Relaxed crystal structures

TlGe24Si11O71F (P1), relaxed in r2SCAN:
{"group": "P1", "cell": {"a": 10.815, "b": 11.198, "c": 15.52, "alpha": 89.85, "beta": 119.53, "gamma": 89.83}, "sites": [["Tl", "1a", -0.0173, 1.0199, 0.0281], ["Ge", "1a", 0.2717, 0.1753, 0.1396], ["Si", "1a", 0.0067, 0.9899, 0.3274], ["Si", "1a", 0.9952, 0.9849, 0.6688], ["Si", "1a", 0.5178, 0.0171, 0.171], ["Si", "1a", 0.4881, 0.0144, 0.8301], ["Si", "1a", 0.5009, 0.0087, 0.5009], ["Si", "1a", -0.002, 0.5117, 0.1607], ["Si", "1a", 0.9982, 0.5117, 0.837], ["Si", "1a", -0.0003, 0.5097, 0.5007], ["Si", "1a", 0.5025, 0.4929, 0.3354], ["Si", "1a", 0.497, 0.488, 0.6625], ["Si", "1a", 0.4976, 0.4751, 0], ["Ge", "1a", 0.7351, 0.169, 0.8633], ["Ge", "1a", 0.2448, 0.1649, 0.4546], ["Ge", "1a", 0.7559, 0.1633, 0.5451], ["Ge", "1a", 0.2322, 0.1634, 0.7885], ["Ge", "1a", 0.7704, 0.1679, 0.211], ["Ge", "1a", 0.2793, 0.8316, 0.0527], ["Ge", "1a", 0.7283, 0.8255, 0.9528], ["Ge", "1a", 0.2598, 0.8322, 0.3769], ["Ge", "1a", 0.7422, 0.8308, 0.624], ["Ge", "1a", 0.2566, 0.8313, 0.7125], ["Ge", "1a", 0.7446, 0.8314, 0.2849], ["Ge", "1a", 0.2464, 0.3434, 0.2922], ["Ge", "1a", 0.755, 0.3391, 0.7081], ["Ge", "1a", 0.2421, 0.3308, 0.6223], ["Ge", "1a", 0.7575, 0.3324, 0.3773], ["Ge", "1a", 0.2369, 0.329, 0.9579], ["Ge", "1a", 0.76, 0.333, 0.0401], ["Ge", "1a", 0.2617, 0.6607, 0.8816], ["Ge", "1a", 0.7281, 0.6587, 0.1129], ["Ge", "1a", 0.2593, 0.6643, 0.2109], ["Ge", "1a", 0.7362, 0.6628, 0.788], ["Ge", "1a", 0.2529, 0.6656, 0.5425], ["Ge", "1a", 0.7485, 0.6677, 0.4577], ["O", "1a", 0.1682, 0.0647, 0.1498], ["O", "1a", 0.8583, 0.0611, 0.8783], ["O", "1a", 0.1073, 0.0653, 0.427], ["O", "1a", 0.8923, 0.0626, 0.5704], ["O", "1a", 0.0899, 0.0706, 0.7624], ["O", "1a", 0.9174, 0.0804, 0.2346], ["F", "1a", 0.117, 0.8958, 0.9683], ["O", "1a", 0.8922, 0.8646, 0.0483], ["O", "1a", 0.1019, 0.9056, 0.2976], ["O", "1a", 0.9024, 0.9008, 0.701], ["O", "1a", 0.0949, 0.9034, 0.6407], ["O", "1a", 0.9022, 0.9097, 0.351], ["O", "1a", 0.4453, 0.1213, 0.2037], ["O", "1a", 0.5628, 0.1151, 0.7952], ["O", "1a", 0.4041, 0.0916, 0.5307], ["O", "1a", 0.595, 0.093, 0.4699], ["O", "1a", 0.3864, 0.0835, 0.8643], ["O", "1a", 0.6228, 0.0803, 0.1377], ["O", "1a", 0.4, 0.9435, 0.0748], ["O", "1a", 0.6038, 0.94, 0.9254], ["O", "1a", 0.402, 0.9266, 0.4051], ["O", "1a", 0.6024, 0.9284, 0.5979], ["O", "1a", 0.3937, 0.9291, 0.7354], ["O", "1a", 0.6048, 0.927, 0.2641], ["O", "1a", 0.4013, 0.4215, 0.3684], ["O", "1a", 0.5966, 0.413, 0.6298], ["O", "1a", 0.4045, 0.4006, 0.693], ["O", "1a", 0.5945, 0.4032, 0.3059], ["O", "1a", 0.405, 0.3895, 0.0319], ["O", "1a", 0.5937, 0.397, 0.9659], ["O", "1a", 0.39, 0.5537, 0.9032], ["O", "1a", 0.6003, 0.5532, 0.0975], ["O", "1a", 0.405, 0.5741, 0.2373], ["O", "1a", 0.5952, 0.5672, 0.7601], ["O", "1a", 0.3931, 0.5698, 0.5671], ["O", "1a", 0.6065, 0.5738, 0.4301], ["O", "1a", 0.0953, 0.4303, 0.2586], ["O", "1a", 0.9016, 0.43, 0.7401], ["O", "1a", 0.1032, 0.4289, 0.5969], ["O", "1a", 0.8961, 0.4306, 0.4041], ["O", "1a", 0.1032, 0.4325, 0.934], ["O", "1a", 0.8984, 0.4305, 0.0641], ["O", "1a", 0.0934, 0.6007, 0.8099], ["O", "1a", 0.8975, 0.5978, 0.1847], ["O", "1a", 0.1016, 0.5905, 0.1345], ["O", "1a", 0.8962, 0.5898, 0.8652], ["O", "1a", 0.0933, 0.5928, 0.4682], ["O", "1a", 0.9064, 0.5923, 0.5339], ["O", "1a", 0.2169, 0.2011, 0.0137], ["O", "1a", 0.7793, 0.2012, 0.9882], ["O", "1a", 0.2391, 0.2087, 0.3445], ["O", "1a", 0.7678, 0.2049, 0.6574], ["O", "1a", 0.227, 0.2011, 0.6774], ["O", "1a", 0.7745, 0.2036, 0.3218], ["O", "1a", 0.269, 0.7986, 0.1578], ["O", "1a", 0.7197, 0.7941, 0.8392], ["O", "1a", 0.2634, 0.7975, 0.488], ["O", "1a", 0.7343, 0.7988, 0.5111], ["O", "1a", 0.2778, 0.7913, 0.8282], ["O", "1a", 0.7141, 0.7888, 0.1682], ["O", "1a", 0.2543, 0.3127, 0.1845], ["O", "1a", 0.7515, 0.3059, 0.817], ["O", "1a", 0.2254, 0.2939, 0.5078], ["O", "1a", 0.7727, 0.2929, 0.491], ["O", "1a", 0.2191, 0.2939, 0.8429], ["O", "1a", 0.7739, 0.3001, 0.1547], ["O", "1a", 0.295, 0.7009, 0.0007], ["O", "1a", 0.681, 0.6941, 0.9908], ["O", "1a", 0.2706, 0.6993, 0.3241], ["O", "1a", 0.7285, 0.6976, 0.6753], ["O", "1a", 0.2653, 0.7009, 0.6561], ["O", "1a", 0.7443, 0.7028, 0.3466]]}
